Relaxed surfaces of CTa2Pd2 (P-3m1)

Miller indices refer to the conventional cell with roughly a = 3.1 Å, c = 8.8 Å. A slab's termination, or an adsorbate's site, needn't be the most stable one. Unless it was free, the lattice is the bulk crystal's, which may come from another functional.

A (0001) slab (2 C, 4 Pd and 4 Ta atoms), relaxed in r2SCAN:
10
Lattice="3.0728 0 0 -1.5364 2.6611 0 0 0 30.4336" pbc="T T F"
Pd 0 1.774 7.491
Ta 1.536 0.887 9.538
C 0 0 10.789
Ta 0 1.774 12.032
Pd 1.536 0.887 14.119
Pd 0 1.774 16.314
Ta 1.536 0.887 18.401
C 0 0 19.644
Ta 0 1.774 20.895
Pd 1.536 0.887 22.943
